Relaxed structures: RbNa2F3

In RbNa2F3, every Na atom was replaced by Li, K or Ag. Each began in the structure of RbNa2F3, and the atoms and the lattice relaxed within its symmetry.

RbNa2F3 (Immm), relaxed in PBEsol (our DFT code):
{"group": "Immm", "cell": {"a": 3.633, "b": 4.535, "c": 11.726}, "sites": [["F", "2c", 0, 0, 0.5], ["F", "4j", 0, 0.5, 0.3027], ["Na", "4i", 0, 0, 0.3114], ["Rb", "2a", 0, 0, 0]]}

RbNa2F3 (Immm), relaxed in LDA (SIESTA):
{"group": "Immm", "cell": {"a": 3.506, "b": 4.429, "c": 11.504}, "sites": [["F", "2c", 0, 0, 0.5], ["F", "4j", 0, 0.5, 0.3052], ["Na", "4i", 0, 0, 0.3117], ["Rb", "2a", 0, 0, 0]]}

RbLi2F3 (started in Immm), relaxed in LDA (SIESTA):
{"group": "I4/mmm", "cell": {"a": 3.773, "c": 9.589}, "sites": [["F", "2b", 0, 0, 0.5], ["F", "4d", 0, 0.5, 0.25], ["Li", "4e", 0, 0, 0.3074], ["Rb", "2a", 0, 0, 0]]}

RbK2F3 (Immm), unstable to distortion according to a learned potential, relaxed in LDA (SIESTA):
{"group": "Immm", "cell": {"a": 3.545, "b": 4.958, "c": 12.891}, "sites": [["F", "2c", 0, 0, 0.5], ["F", "4j", 0, 0.5, 0.3266], ["K", "4i", 0, 0, 0.314], ["Rb", "2a", 0, 0, 0]]}

RbAg2F3 (Immm), relaxed in LDA (SIESTA):
{"group": "Immm", "cell": {"a": 3.251, "b": 4.633, "c": 12.489}, "sites": [["Ag", "4i", 0, 0, 0.3182], ["F", "2c", 0, 0, 0.5], ["F", "4j", 0, 0.5, 0.3243], ["Rb", "2a", 0, 0, 0]]}

RbAg2F3 (Immm), held on the lattice of RbNa2F3, relaxed in PBEsol (our DFT code):
{"group": "Immm", "cell": {"a": 3.633, "b": 4.535, "c": 11.726}, "sites": [["Ag", "4i", 0, 0, 0.3082], ["F", "2c", 0, 0, 0.5], ["F", "4j", 0, 0.5, 0.3271], ["Rb", "2a", 0, 0, 0]]}

RbAg2F3 (Immm), held on the lattice of RbNa2F3, relaxed in LDA (SIESTA):
{"group": "Immm", "cell": {"a": 3.511, "b": 4.428, "c": 11.497}, "sites": [["Ag", "4i", 0, 0, 0.3072], ["F", "2c", 0, 0, 0.5], ["F", "4j", 0, 0.5, 0.3306], ["Rb", "2a", 0, 0, 0]]}
